Relaxed structures from a DFT study of an adlayer of NO on Mo(111)

They can include metastable forms and reference structures, such as a clean host or a free molecule. Learned potentials proposed many of the starting structures, and made any amorphous part.

A slab (Mo84NO), relaxed in rev-vdW-DF2 with the first 42 atoms held:
86
Lattice="11.7814 0 0 -5.8907 10.203 0 0 0 27.5" pbc="T T F"
Mo 9.257 0.486 6
Mo 1.683 1.943 6
Mo 5.891 3.401 6
Mo -1.683 4.859 6
Mo 2.525 6.316 6
Mo 6.732 7.774 6
Mo -0.841 9.231 6
Mo 6.732 0.972 6.909
Mo -0.841 2.429 6.909
Mo 3.366 3.887 6.909
Mo 7.574 5.344 6.909
Mo 0 6.802 6.909
Mo 4.208 8.26 6.909
Mo -3.366 9.717 6.909
Mo 0 0 7.818
Mo 4.208 1.458 7.818
Mo 8.415 2.915 7.818
Mo 0.842 4.373 7.818
Mo 5.049 5.83 7.818
Mo -2.525 7.288 7.818
Mo 1.683 8.745 7.818
Mo 9.257 0.486 8.727
Mo 1.683 1.943 8.727
Mo 5.891 3.401 8.727
Mo -1.683 4.859 8.727
Mo 2.525 6.316 8.727
Mo 6.732 7.774 8.727
Mo -0.841 9.231 8.727
Mo 6.732 0.972 9.636
Mo -0.841 2.429 9.636
Mo 3.366 3.887 9.636
Mo 7.574 5.344 9.636
Mo 0 6.802 9.636
Mo 4.208 8.26 9.636
Mo -3.366 9.717 9.636
Mo 0 0 10.545
Mo 4.208 1.458 10.545
Mo 8.415 2.915 10.545
Mo 0.842 4.373 10.545
Mo 5.049 5.83 10.545
Mo -2.525 7.288 10.545
Mo 1.683 8.745 10.545
Mo 9.26 0.484 11.473
Mo 1.676 1.938 11.464
Mo 5.898 3.397 11.464
Mo -1.684 4.859 11.464
Mo 2.53 6.321 11.455
Mo 6.727 7.779 11.468
Mo -0.846 9.234 11.463
Mo 6.736 0.963 12.406
Mo -0.846 2.43 12.391
Mo 3.368 3.879 12.392
Mo 7.57 5.333 12.405
Mo -0.008 6.797 12.389
Mo 4.205 8.261 12.404
Mo -3.378 9.71 12.407
Mo 11.758 0.003 13.308
Mo 4.202 1.452 13.286
Mo 8.426 2.905 13.274
Mo 0.856 4.394 13.267
Mo 5.057 5.822 13.286
Mo -2.549 7.29 13.296
Mo 1.668 8.738 13.289
Mo 1.692 1.909 14.269
Mo 5.919 3.394 14.3
Mo -1.733 4.857 14.277
Mo 2.52 6.312 14.26
Mo 6.728 7.786 14.297
Mo -0.875 9.215 14.272
Mo 9.225 0.481 14.396
Mo 6.661 0.953 15.021
Mo -0.731 2.58 15.015
Mo 3.363 3.872 15.001
Mo 7.555 5.318 15.045
Mo -0.017 6.801 15.005
Mo 4.189 8.184 15.016
Mo -3.394 9.707 15.052
Mo 4.195 1.453 15.748
Mo 0.894 4.417 15.749
Mo 5.042 5.808 15.749
Mo -2.535 7.287 15.748
Mo 1.643 8.699 15.743
Mo 11.645 0.015 15.761
Mo 8.362 2.815 15.851
N 9.97 1.294 16.215
O 9.205 1.746 17.319

A slab (Mo84NO), relaxed in rev-vdW-DF2 with the first 42 atoms held:
86
Lattice="11.7814 0 0 -5.8907 10.203 0 0 0 27.5" pbc="T T F"
Mo 9.257 0.486 6
Mo 1.683 1.943 6
Mo 5.891 3.401 6
Mo -1.683 4.859 6
Mo 2.525 6.316 6
Mo 6.732 7.774 6
Mo -0.841 9.231 6
Mo 6.732 0.972 6.909
Mo -0.841 2.429 6.909
Mo 3.366 3.887 6.909
Mo 7.574 5.344 6.909
Mo 0 6.802 6.909
Mo 4.208 8.26 6.909
Mo -3.366 9.717 6.909
Mo 0 0 7.818
Mo 4.208 1.458 7.818
Mo 8.415 2.915 7.818
Mo 0.842 4.373 7.818
Mo 5.049 5.83 7.818
Mo -2.525 7.288 7.818
Mo 1.683 8.745 7.818
Mo 9.257 0.486 8.727
Mo 1.683 1.943 8.727
Mo 5.891 3.401 8.727
Mo -1.683 4.859 8.727
Mo 2.525 6.316 8.727
Mo 6.732 7.774 8.727
Mo -0.841 9.231 8.727
Mo 6.732 0.972 9.636
Mo -0.841 2.429 9.636
Mo 3.366 3.887 9.636
Mo 7.574 5.344 9.636
Mo 0 6.802 9.636
Mo 4.208 8.26 9.636
Mo -3.366 9.717 9.636
Mo 0 0 10.545
Mo 4.208 1.458 10.545
Mo 8.415 2.915 10.545
Mo 0.842 4.373 10.545
Mo 5.049 5.83 10.545
Mo -2.525 7.288 10.545
Mo 1.683 8.745 10.545
Mo 9.255 0.484 11.468
Mo 1.681 1.94 11.465
Mo 5.888 3.406 11.463
Mo -1.682 4.861 11.468
Mo 2.528 6.315 11.47
Mo 6.731 7.78 11.47
Mo -0.841 9.227 11.467
Mo -0.853 2.432 12.348
Mo 6.733 0.964 12.393
Mo 3.365 3.893 12.392
Mo 7.575 5.346 12.401
Mo 0.004 6.789 12.415
Mo 4.215 8.258 12.407
Mo -3.367 9.706 12.391
Mo -0.009 0.016 13.312
Mo 4.21 1.453 13.286
Mo 8.403 2.918 13.281
Mo 0.823 4.348 13.287
Mo 5.045 5.837 13.295
Mo -2.522 7.293 13.298
Mo 1.677 8.734 13.3
Mo 1.704 1.948 14.193
Mo 9.263 0.46 14.259
Mo 5.891 3.406 14.269
Mo -1.661 4.87 14.279
Mo 2.506 6.307 14.287
Mo 6.731 7.795 14.297
Mo -0.836 9.226 14.288
Mo 6.737 0.964 15.014
Mo -0.941 2.424 15.016
Mo 3.359 3.885 15.006
Mo 7.582 5.347 15.017
Mo 4.214 8.257 15.038
Mo -3.364 9.717 15.025
Mo 0.014 6.766 15.051
Mo 4.217 1.45 15.738
Mo 5.052 5.842 15.744
Mo -2.534 7.295 15.748
Mo 1.668 8.744 15.749
Mo 8.343 2.923 15.751
Mo 0.913 4.293 15.849
Mo 0.095 0.053 15.874
N 0.139 1.898 16.647
O 0.749 2.867 17.341

A slab (Mo84NO), relaxed in rev-vdW-DF2 with the first 42 atoms held:
86
Lattice="11.7814 0 0 -5.8907 10.203 0 0 0 27.5" pbc="T T F"
Mo 9.257 0.486 6
Mo 1.683 1.943 6
Mo 5.891 3.401 6
Mo -1.683 4.859 6
Mo 2.525 6.316 6
Mo 6.732 7.774 6
Mo -0.841 9.231 6
Mo 6.732 0.972 6.909
Mo -0.841 2.429 6.909
Mo 3.366 3.887 6.909
Mo 7.574 5.344 6.909
Mo 0 6.802 6.909
Mo 4.208 8.26 6.909
Mo -3.366 9.717 6.909
Mo 0 0 7.818
Mo 4.208 1.458 7.818
Mo 8.415 2.915 7.818
Mo 0.842 4.373 7.818
Mo 5.049 5.83 7.818
Mo -2.525 7.288 7.818
Mo 1.683 8.745 7.818
Mo 9.257 0.486 8.727
Mo 1.683 1.943 8.727
Mo 5.891 3.401 8.727
Mo -1.683 4.859 8.727
Mo 2.525 6.316 8.727
Mo 6.732 7.774 8.727
Mo -0.841 9.231 8.727
Mo 6.732 0.972 9.636
Mo -0.841 2.429 9.636
Mo 3.366 3.887 9.636
Mo 7.574 5.344 9.636
Mo 0 6.802 9.636
Mo 4.208 8.26 9.636
Mo -3.366 9.717 9.636
Mo 0 0 10.545
Mo 4.208 1.458 10.545
Mo 8.415 2.915 10.545
Mo 0.842 4.373 10.545
Mo 5.049 5.83 10.545
Mo -2.525 7.288 10.545
Mo 1.683 8.745 10.545
Mo 9.254 0.483 11.459
Mo 1.688 1.938 11.465
Mo 5.89 3.394 11.463
Mo -1.682 4.866 11.46
Mo 2.524 6.316 11.459
Mo 6.738 7.775 11.467
Mo -0.843 9.232 11.484
Mo 6.716 0.962 12.409
Mo -0.839 2.426 12.383
Mo 3.371 3.881 12.396
Mo 7.576 5.343 12.395
Mo -0.002 6.81 12.404
Mo 4.211 8.256 12.392
Mo -3.37 9.702 12.401
Mo 4.195 1.434 13.3
Mo 8.417 2.915 13.277
Mo 0.845 4.376 13.285
Mo 5.044 5.823 13.286
Mo -2.525 7.297 13.299
Mo 1.689 8.746 13.296
Mo 5.882 10.2 13.295
Mo 1.693 1.963 14.247
Mo 9.251 0.487 14.262
Mo 5.896 3.415 14.271
Mo -1.682 4.856 14.264
Mo 2.536 6.315 14.266
Mo 6.741 7.751 14.294
Mo -0.847 9.251 14.461
Mo 6.762 1.014 15.028
Mo -0.835 2.434 14.999
Mo 3.377 3.87 15.026
Mo 7.573 5.316 15.018
Mo 0.059 6.749 15.021
Mo 4.208 8.25 15.014
Mo -3.526 9.733 15.091
Mo 8.424 2.913 15.747
Mo 5.034 5.827 15.741
Mo 1.718 8.738 15.747
Mo 11.675 0.04 15.773
Mo 4.232 1.491 15.767
Mo 0.824 4.37 15.752
Mo -2.479 7.183 15.798
N -1.865 9.028 16.297
O -2.482 10.145 16.957

A slab (Mo84NO), relaxed in rev-vdW-DF2 with the first 42 atoms held:
86
Lattice="11.7814 0 0 -5.8907 10.203 0 0 0 27.5" pbc="T T F"
Mo 9.257 0.486 6
Mo 1.683 1.943 6
Mo 5.891 3.401 6
Mo -1.683 4.859 6
Mo 2.525 6.316 6
Mo 6.732 7.774 6
Mo -0.841 9.231 6
Mo 6.732 0.972 6.909
Mo -0.841 2.429 6.909
Mo 3.366 3.887 6.909
Mo 7.574 5.344 6.909
Mo 0 6.802 6.909
Mo 4.208 8.26 6.909
Mo -3.366 9.717 6.909
Mo 0 0 7.818
Mo 4.208 1.458 7.818
Mo 8.415 2.915 7.818
Mo 0.842 4.373 7.818
Mo 5.049 5.83 7.818
Mo -2.525 7.288 7.818
Mo 1.683 8.745 7.818
Mo 9.257 0.486 8.727
Mo 1.683 1.943 8.727
Mo 5.891 3.401 8.727
Mo -1.683 4.859 8.727
Mo 2.525 6.316 8.727
Mo 6.732 7.774 8.727
Mo -0.841 9.231 8.727
Mo 6.732 0.972 9.636
Mo -0.841 2.429 9.636
Mo 3.366 3.887 9.636
Mo 7.574 5.344 9.636
Mo 0 6.802 9.636
Mo 4.208 8.26 9.636
Mo -3.366 9.717 9.636
Mo 0 0 10.545
Mo 4.208 1.458 10.545
Mo 8.415 2.915 10.545
Mo 0.842 4.373 10.545
Mo 5.049 5.83 10.545
Mo -2.525 7.288 10.545
Mo 1.683 8.745 10.545
Mo 9.249 0.487 11.453
Mo 1.691 1.942 11.468
Mo 5.891 3.394 11.467
Mo -1.681 4.867 11.466
Mo 2.523 6.313 11.464
Mo 6.733 7.772 11.464
Mo -0.839 9.237 11.471
Mo 6.727 0.965 12.405
Mo -0.84 2.431 12.392
Mo 3.371 3.875 12.408
Mo 7.578 5.342 12.406
Mo 0 6.805 12.406
Mo 4.211 8.249 12.389
Mo -3.371 9.707 12.39
Mo 11.748 0.003 13.268
Mo 4.21 1.438 13.31
Mo 8.411 2.927 13.286
Mo 0.84 4.375 13.288
Mo 5.051 5.809 13.296
Mo -2.528 7.304 13.275
Mo 1.688 8.738 13.291
Mo 9.252 0.489 14.254
Mo 1.7 1.971 14.277
Mo 5.873 3.393 14.296
Mo -1.702 4.889 14.3
Mo 2.546 6.304 14.277
Mo 6.741 7.73 14.282
Mo -0.835 9.208 14.396
Mo 6.796 0.996 15.018
Mo -0.838 2.433 14.999
Mo 3.373 3.87 15.049
Mo 7.595 5.343 15.043
Mo 0.038 6.751 15.023
Mo 4.207 8.247 15.006
Mo -3.567 9.739 15.009
Mo 0.838 4.369 15.749
Mo 1.725 8.738 15.744
Mo 11.7 0.026 15.753
Mo 4.248 1.331 15.764
Mo 8.425 2.921 15.751
Mo 5.037 5.818 15.75
Mo -2.432 7.294 15.847
N -1.913 9.459 16.218
O -1.928 8.561 17.313

A slab (Mo84NO), relaxed in rev-vdW-DF2 with the first 42 atoms held:
86
Lattice="11.7814 0 0 -5.8907 10.203 0 0 0 27.5" pbc="T T F"
Mo 9.257 0.486 6
Mo 1.683 1.943 6
Mo 5.891 3.401 6
Mo -1.683 4.859 6
Mo 2.525 6.316 6
Mo 6.732 7.774 6
Mo -0.841 9.231 6
Mo 6.732 0.972 6.909
Mo -0.841 2.429 6.909
Mo 3.366 3.887 6.909
Mo 7.574 5.344 6.909
Mo 0 6.802 6.909
Mo 4.208 8.26 6.909
Mo -3.366 9.717 6.909
Mo 0 0 7.818
Mo 4.208 1.458 7.818
Mo 8.415 2.915 7.818
Mo 0.842 4.373 7.818
Mo 5.049 5.83 7.818
Mo -2.525 7.288 7.818
Mo 1.683 8.745 7.818
Mo 9.257 0.486 8.727
Mo 1.683 1.943 8.727
Mo 5.891 3.401 8.727
Mo -1.683 4.859 8.727
Mo 2.525 6.316 8.727
Mo 6.732 7.774 8.727
Mo -0.841 9.231 8.727
Mo 6.732 0.972 9.636
Mo -0.841 2.429 9.636
Mo 3.366 3.887 9.636
Mo 7.574 5.344 9.636
Mo 0 6.802 9.636
Mo 4.208 8.26 9.636
Mo -3.366 9.717 9.636
Mo 0 0 10.545
Mo 4.208 1.458 10.545
Mo 8.415 2.915 10.545
Mo 0.842 4.373 10.545
Mo 5.049 5.83 10.545
Mo -2.525 7.288 10.545
Mo 1.683 8.745 10.545
Mo 9.252 0.485 11.47
Mo 1.681 1.945 11.459
Mo 5.892 3.402 11.471
Mo -1.685 4.857 11.469
Mo 2.522 6.317 11.469
Mo 6.731 7.777 11.465
Mo -0.84 9.231 11.473
Mo 6.734 0.968 12.361
Mo -0.848 2.425 12.392
Mo 3.362 3.874 12.392
Mo 7.57 5.337 12.395
Mo -0.001 6.802 12.396
Mo 4.207 8.256 12.399
Mo -3.365 9.723 12.394
Mo 4.23 1.452 13.291
Mo 8.396 2.894 13.307
Mo 0.839 4.375 13.289
Mo 5.032 5.834 13.295
Mo -2.543 7.289 13.293
Mo 1.673 8.765 13.31
Mo -5.884 10.198 13.298
Mo 5.852 3.391 14.223
Mo -0.874 9.249 14.228
Mo 9.273 0.477 14.259
Mo 1.693 1.94 14.253
Mo -1.697 4.857 14.275
Mo 2.514 6.325 14.278
Mo 6.721 7.769 14.277
Mo -0.854 2.428 15.014
Mo 3.348 3.858 15.033
Mo 7.548 5.329 15.013
Mo -0.025 6.812 15.013
Mo 4.202 8.267 15.035
Mo -3.365 9.742 15.039
Mo 6.74 0.966 15.161
Mo 0.826 4.366 15.739
Mo 5.035 5.834 15.74
Mo -2.54 7.267 15.741
Mo 0.01 0.008 15.753
Mo 8.457 2.974 15.765
Mo 1.702 8.664 15.764
Mo 4.016 1.493 15.934
N 5.967 1.122 16.857
O 5.048 1.306 17.752

A slab (Mo84N4O4), relaxed in rev-vdW-DF2 with the first 42 atoms held:
92
Lattice="11.7814 0 0 -5.8907 10.203 0 0 0 27.5" pbc="T T F"
Mo 9.257 0.486 6
Mo 1.683 1.943 6
Mo 5.891 3.401 6
Mo -1.683 4.859 6
Mo 2.525 6.316 6
Mo 6.732 7.774 6
Mo -0.841 9.231 6
Mo 6.732 0.972 6.909
Mo -0.841 2.429 6.909
Mo 3.366 3.887 6.909
Mo 7.574 5.344 6.909
Mo 0 6.802 6.909
Mo 4.208 8.26 6.909
Mo -3.366 9.717 6.909
Mo 0 0 7.818
Mo 4.208 1.458 7.818
Mo 8.415 2.915 7.818
Mo 0.842 4.373 7.818
Mo 5.049 5.83 7.818
Mo -2.525 7.288 7.818
Mo 1.683 8.745 7.818
Mo 9.257 0.486 8.727
Mo 1.683 1.943 8.727
Mo 5.891 3.401 8.727
Mo -1.683 4.859 8.727
Mo 2.525 6.316 8.727
Mo 6.732 7.774 8.727
Mo -0.841 9.231 8.727
Mo 6.732 0.972 9.636
Mo -0.841 2.429 9.636
Mo 3.366 3.887 9.636
Mo 7.574 5.344 9.636
Mo 0 6.802 9.636
Mo 4.208 8.26 9.636
Mo -3.366 9.717 9.636
Mo 0 0 10.545
Mo 4.208 1.458 10.545
Mo 8.415 2.915 10.545
Mo 0.842 4.373 10.545
Mo 5.049 5.83 10.545
Mo -2.525 7.288 10.545
Mo 1.683 8.745 10.545
Mo 9.256 0.484 11.47
Mo 1.675 1.952 11.458
Mo 5.886 3.408 11.455
Mo -1.67 4.852 11.474
Mo 2.521 6.317 11.48
Mo 6.731 7.779 11.458
Mo -0.842 9.226 11.458
Mo 6.738 0.96 12.381
Mo -0.838 2.414 12.391
Mo 3.361 3.896 12.404
Mo 7.588 5.356 12.385
Mo 0.021 6.798 12.386
Mo 4.199 8.254 12.384
Mo -3.365 9.705 12.382
Mo 4.188 1.467 13.264
Mo 8.395 2.894 13.282
Mo 5.063 5.857 13.301
Mo -2.512 7.282 13.29
Mo 1.656 8.746 13.289
Mo 5.88 10.197 13.29
Mo 0.829 4.372 13.355
Mo 1.711 1.891 14.241
Mo 5.913 3.447 14.23
Mo -1.667 4.853 14.228
Mo -0.791 9.205 14.234
Mo 9.274 0.452 14.33
Mo 6.777 7.804 14.316
Mo 2.549 6.267 14.38
Mo 6.541 1.014 15.007
Mo -0.951 2.451 15.008
Mo 3.471 3.872 15.03
Mo 7.635 5.31 15.004
Mo 4.149 8.308 14.998
Mo -3.259 9.702 14.986
Mo -0.097 6.842 15.067
Mo 4.195 1.497 15.782
Mo 8.417 2.839 15.771
Mo 5.2 5.957 15.764
Mo -2.572 7.279 15.786
Mo 0.949 4.193 15.883
Mo 1.787 8.814 15.979
Mo -5.642 10.182 15.982
N 0.735 2.151 16.149
N 8.182 0.793 16.22
N 1.705 6.825 16.225
N 5.798 8.013 16.211
O 0.713 5.994 16.892
O 0.927 1.386 17.3
O 6.196 8.709 17.357
O 2.3 10.117 17.352

A slab (Mo84N4O4), relaxed in rev-vdW-DF2 with the first 42 atoms held:
92
Lattice="11.7814 0 0 -5.8907 10.203 0 0 0 27.5" pbc="T T F"
Mo 9.257 0.486 6
Mo 1.683 1.943 6
Mo 5.891 3.401 6
Mo -1.683 4.859 6
Mo 2.525 6.316 6
Mo 6.732 7.774 6
Mo -0.841 9.231 6
Mo 6.732 0.972 6.909
Mo -0.841 2.429 6.909
Mo 3.366 3.887 6.909
Mo 7.574 5.344 6.909
Mo 0 6.802 6.909
Mo 4.208 8.26 6.909
Mo -3.366 9.717 6.909
Mo 0 0 7.818
Mo 4.208 1.458 7.818
Mo 8.415 2.915 7.818
Mo 0.842 4.373 7.818
Mo 5.049 5.83 7.818
Mo -2.525 7.288 7.818
Mo 1.683 8.745 7.818
Mo 9.257 0.486 8.727
Mo 1.683 1.943 8.727
Mo 5.891 3.401 8.727
Mo -1.683 4.859 8.727
Mo 2.525 6.316 8.727
Mo 6.732 7.774 8.727
Mo -0.841 9.231 8.727
Mo 6.732 0.972 9.636
Mo -0.841 2.429 9.636
Mo 3.366 3.887 9.636
Mo 7.574 5.344 9.636
Mo 0 6.802 9.636
Mo 4.208 8.26 9.636
Mo -3.366 9.717 9.636
Mo 0 0 10.545
Mo 4.208 1.458 10.545
Mo 8.415 2.915 10.545
Mo 0.842 4.373 10.545
Mo 5.049 5.83 10.545
Mo -2.525 7.288 10.545
Mo 1.683 8.745 10.545
Mo 1.668 1.959 11.45
Mo 9.249 0.487 11.472
Mo 5.897 3.403 11.465
Mo -1.684 4.86 11.478
Mo 2.518 6.327 11.472
Mo 6.734 7.771 11.461
Mo -0.839 9.223 11.462
Mo -0.863 2.429 12.344
Mo 6.746 0.955 12.392
Mo 3.363 3.905 12.38
Mo 7.592 5.348 12.397
Mo 0.007 6.785 12.392
Mo 4.208 8.244 12.41
Mo -3.357 9.711 12.361
Mo 11.771 0.009 13.264
Mo 4.188 1.462 13.26
Mo 8.405 2.904 13.334
Mo 0.824 4.392 13.348
Mo 5.058 5.83 13.296
Mo -2.525 7.283 13.293
Mo 1.674 8.738 13.304
Mo 1.698 1.912 14.119
Mo 5.915 3.397 14.206
Mo 6.789 7.799 14.241
Mo -0.82 9.19 14.222
Mo 9.305 0.413 14.294
Mo -1.647 4.829 14.335
Mo 2.548 6.292 14.354
Mo 6.544 0.992 15.014
Mo -0.809 2.426 15.012
Mo 3.392 3.833 15.002
Mo 4.361 8.243 15.034
Mo -3.372 9.768 14.979
Mo 7.462 5.358 15.086
Mo 0.014 6.893 15.055
Mo 4.153 1.484 15.766
Mo 5.05 5.834 15.781
Mo -2.531 7.369 15.788
Mo 0.126 0.034 15.867
Mo 8.458 2.763 15.862
Mo 0.961 4.223 15.975
Mo 1.884 8.817 15.96
N 8.239 0.762 16.155
N -2.448 5.403 16.215
N 1.78 6.834 16.237
N 0.336 2.507 16.676
O 8.347 4.535 16.883
O 0.746 6.064 16.924
O 2.464 10.147 17.317
O 0.571 1.377 17.366

A slab (Mo84N4O4), relaxed in rev-vdW-DF2 with the first 42 atoms held:
92
Lattice="11.7814 0 0 -5.8907 10.203 0 0 0 27.5" pbc="T T F"
Mo 9.257 0.486 6
Mo 1.683 1.943 6
Mo 5.891 3.401 6
Mo -1.683 4.859 6
Mo 2.525 6.316 6
Mo 6.732 7.774 6
Mo -0.841 9.231 6
Mo 6.732 0.972 6.909
Mo -0.841 2.429 6.909
Mo 3.366 3.887 6.909
Mo 7.574 5.344 6.909
Mo 0 6.802 6.909
Mo 4.208 8.26 6.909
Mo -3.366 9.717 6.909
Mo 0 0 7.818
Mo 4.208 1.458 7.818
Mo 8.415 2.915 7.818
Mo 0.842 4.373 7.818
Mo 5.049 5.83 7.818
Mo -2.525 7.288 7.818
Mo 1.683 8.745 7.818
Mo 9.257 0.486 8.727
Mo 1.683 1.943 8.727
Mo 5.891 3.401 8.727
Mo -1.683 4.859 8.727
Mo 2.525 6.316 8.727
Mo 6.732 7.774 8.727
Mo -0.841 9.231 8.727
Mo 6.732 0.972 9.636
Mo -0.841 2.429 9.636
Mo 3.366 3.887 9.636
Mo 7.574 5.344 9.636
Mo 0 6.802 9.636
Mo 4.208 8.26 9.636
Mo -3.366 9.717 9.636
Mo 0 0 10.545
Mo 4.208 1.458 10.545
Mo 8.415 2.915 10.545
Mo 0.842 4.373 10.545
Mo 5.049 5.83 10.545
Mo -2.525 7.288 10.545
Mo 1.683 8.745 10.545
Mo 9.251 0.486 11.472
Mo 1.67 1.953 11.455
Mo 5.889 3.4 11.459
Mo -1.678 4.858 11.473
Mo 2.515 6.33 11.465
Mo 6.738 7.771 11.464
Mo -0.84 9.221 11.468
Mo -0.853 2.426 12.341
Mo 6.742 0.958 12.4
Mo 3.362 3.904 12.377
Mo 7.587 5.329 12.384
Mo 0.013 6.795 12.389
Mo 4.202 8.258 12.415
Mo -3.349 9.696 12.375
Mo -0.003 0.005 13.269
Mo 4.183 1.45 13.268
Mo 8.413 2.896 13.297
Mo 0.828 4.389 13.343
Mo 5.029 5.841 13.277
Mo -2.515 7.258 13.315
Mo 1.671 8.758 13.313
Mo 1.711 1.902 14.12
Mo 5.913 3.385 14.217
Mo 6.776 7.806 14.238
Mo -0.818 9.197 14.248
Mo 9.288 0.466 14.324
Mo -1.638 4.823 14.317
Mo 2.538 6.305 14.336
Mo 6.552 1.019 15.033
Mo -0.77 2.409 14.999
Mo 3.392 3.838 14.992
Mo 7.396 5.332 15.013
Mo 4.359 8.26 15.038
Mo -3.358 9.705 15.009
Mo 0.006 6.885 15.065
Mo 4.138 1.483 15.769
Mo 5.054 5.847 15.771
Mo -2.542 7.153 15.763
Mo 0.149 0.036 15.871
Mo 8.541 2.888 15.909
Mo 0.968 4.228 15.965
Mo 1.886 8.845 15.98
N 8.243 0.851 16.179
N -2.704 5.04 16.177
N 1.816 6.867 16.229
N 0.389 2.496 16.66
O 0.757 6.081 16.905
O 9.089 4.164 17.314
O 2.408 10.187 17.322
O 0.637 1.376 17.362

A slab (Mo84N4O4), relaxed in rev-vdW-DF2 with the first 42 atoms held:
92
Lattice="11.7814 0 0 -5.8907 10.203 0 0 0 27.5" pbc="T T F"
Mo 9.257 0.486 6
Mo 1.683 1.943 6
Mo 5.891 3.401 6
Mo -1.683 4.859 6
Mo 2.525 6.316 6
Mo 6.732 7.774 6
Mo -0.841 9.231 6
Mo 6.732 0.972 6.909
Mo -0.841 2.429 6.909
Mo 3.366 3.887 6.909
Mo 7.574 5.344 6.909
Mo 0 6.802 6.909
Mo 4.208 8.26 6.909
Mo -3.366 9.717 6.909
Mo 0 0 7.818
Mo 4.208 1.458 7.818
Mo 8.415 2.915 7.818
Mo 0.842 4.373 7.818
Mo 5.049 5.83 7.818
Mo -2.525 7.288 7.818
Mo 1.683 8.745 7.818
Mo 9.257 0.486 8.727
Mo 1.683 1.943 8.727
Mo 5.891 3.401 8.727
Mo -1.683 4.859 8.727
Mo 2.525 6.316 8.727
Mo 6.732 7.774 8.727
Mo -0.841 9.231 8.727
Mo 6.732 0.972 9.636
Mo -0.841 2.429 9.636
Mo 3.366 3.887 9.636
Mo 7.574 5.344 9.636
Mo 0 6.802 9.636
Mo 4.208 8.26 9.636
Mo -3.366 9.717 9.636
Mo 0 0 10.545
Mo 4.208 1.458 10.545
Mo 8.415 2.915 10.545
Mo 0.842 4.373 10.545
Mo 5.049 5.83 10.545
Mo -2.525 7.288 10.545
Mo 1.683 8.745 10.545
Mo -0.856 9.225 11.445
Mo 9.259 0.486 11.455
Mo 1.682 1.94 11.471
Mo 5.887 3.415 11.457
Mo -1.677 4.859 11.478
Mo 2.532 6.306 11.464
Mo 6.738 7.778 11.474
Mo 6.735 0.982 12.37
Mo -0.842 2.428 12.398
Mo 3.373 3.889 12.378
Mo 7.567 5.348 12.383
Mo 0.014 6.767 12.38
Mo 4.222 8.245 12.394
Mo -3.372 9.718 12.4
Mo 4.208 1.474 13.291
Mo 8.388 2.946 13.279
Mo 0.865 4.342 13.316
Mo 5.057 5.856 13.312
Mo -2.518 7.268 13.313
Mo 1.66 8.73 13.255
Mo 5.883 10.193 13.315
Mo 9.266 0.456 14.208
Mo -0.814 9.209 14.168
Mo 1.728 1.892 14.336
Mo 5.896 3.375 14.326
Mo 2.562 6.289 14.258
Mo 6.765 7.795 14.331
Mo -1.616 4.85 14.37
Mo 6.754 0.914 14.979
Mo -1.015 2.368 15.025
Mo 7.612 5.393 15.039
Mo 0.084 6.818 15.01
Mo 4.031 8.308 15.024
Mo -3.216 9.7 15.023
Mo 3.383 3.968 15.055
Mo 4.258 1.411 15.78
Mo 8.389 2.863 15.774
Mo 0.868 4.23 15.768
Mo 1.598 8.769 15.775
Mo -2.326 7.364 15.854
Mo -5.734 10.179 15.936
Mo 5.219 5.953 15.996
N 0.679 2.138 16.188
N 5.168 3.975 16.249
N 5.706 8.166 16.19
N -2.448 5.397 16.3
O 4.122 3.194 16.92
O 8.299 4.618 16.937
O 0.721 1.268 17.328
O 5.77 7.296 17.327

A slab (Mo84N7O7), relaxed in rev-vdW-DF2 with the first 42 atoms held:
98
Lattice="11.7814 0 0 -5.8907 10.203 0 0 0 27.5" pbc="T T F"
Mo 9.257 0.486 6
Mo 1.683 1.943 6
Mo 5.891 3.401 6
Mo -1.683 4.859 6
Mo 2.525 6.316 6
Mo 6.732 7.774 6
Mo -0.841 9.231 6
Mo 6.732 0.972 6.909
Mo -0.841 2.429 6.909
Mo 3.366 3.887 6.909
Mo 7.574 5.344 6.909
Mo 0 6.802 6.909
Mo 4.208 8.26 6.909
Mo -3.366 9.717 6.909
Mo 0 0 7.818
Mo 4.208 1.458 7.818
Mo 8.415 2.915 7.818
Mo 0.842 4.373 7.818
Mo 5.049 5.83 7.818
Mo -2.525 7.288 7.818
Mo 1.683 8.745 7.818
Mo 9.257 0.486 8.727
Mo 1.683 1.943 8.727
Mo 5.891 3.401 8.727
Mo -1.683 4.859 8.727
Mo 2.525 6.316 8.727
Mo 6.732 7.774 8.727
Mo -0.841 9.231 8.727
Mo 6.732 0.972 9.636
Mo -0.841 2.429 9.636
Mo 3.366 3.887 9.636
Mo 7.574 5.344 9.636
Mo 0 6.802 9.636
Mo 4.208 8.26 9.636
Mo -3.366 9.717 9.636
Mo 0 0 10.545
Mo 4.208 1.458 10.545
Mo 8.415 2.915 10.545
Mo 0.842 4.373 10.545
Mo 5.049 5.83 10.545
Mo -2.525 7.288 10.545
Mo 1.683 8.745 10.545
Mo 9.236 0.493 11.465
Mo 1.67 1.944 11.476
Mo 5.884 3.419 11.452
Mo -1.679 4.873 11.476
Mo 2.518 6.32 11.47
Mo 6.728 7.777 11.475
Mo -0.841 9.226 11.488
Mo 6.721 0.944 12.312
Mo 4.205 8.255 12.332
Mo -0.834 2.459 12.391
Mo 3.376 3.855 12.355
Mo 7.603 5.368 12.372
Mo -0.005 6.8 12.412
Mo -3.359 9.729 12.385
Mo 4.18 1.461 13.304
Mo 8.391 2.94 13.285
Mo 0.826 4.375 13.327
Mo 5.051 5.857 13.344
Mo -2.523 7.296 13.318
Mo 1.625 8.762 13.335
Mo 5.793 10.19 13.304
Mo 5.941 3.321 14.061
Mo 2.573 6.19 14.1
Mo 9.251 0.505 14.15
Mo 6.735 7.819 14.182
Mo 1.727 1.975 14.255
Mo -1.667 4.904 14.318
Mo -0.843 9.238 14.306
Mo 6.726 1.054 15.022
Mo -0.981 2.414 15.005
Mo -3.54 9.73 14.979
Mo 3.479 3.994 15.089
Mo 7.439 5.434 15.064
Mo 4.045 8.313 15.073
Mo 0.124 6.912 15.157
N 2.029 7.76 15.225
N 5.422 4.838 15.282
Mo 4.161 1.416 15.942
Mo 0.867 4.288 15.949
Mo 0.063 0.075 16.021
Mo 8.462 2.901 15.957
Mo -2.356 7.412 16.006
N -2.572 5.443 16.139
N 0.72 2.278 16.178
Mo 5.217 6.529 16.239
Mo 1.722 9.372 16.244
N -1.883 9.6 16.195
O 3.844 3.002 16.827
O 0.569 5.904 16.822
N 7.673 1.371 16.872
N 5.072 8.729 16.85
O 8.288 4.688 16.958
O 0.753 1.451 17.315
O -1.804 8.758 17.334
O 8.065 0.362 17.732
O 5.604 7.692 17.706
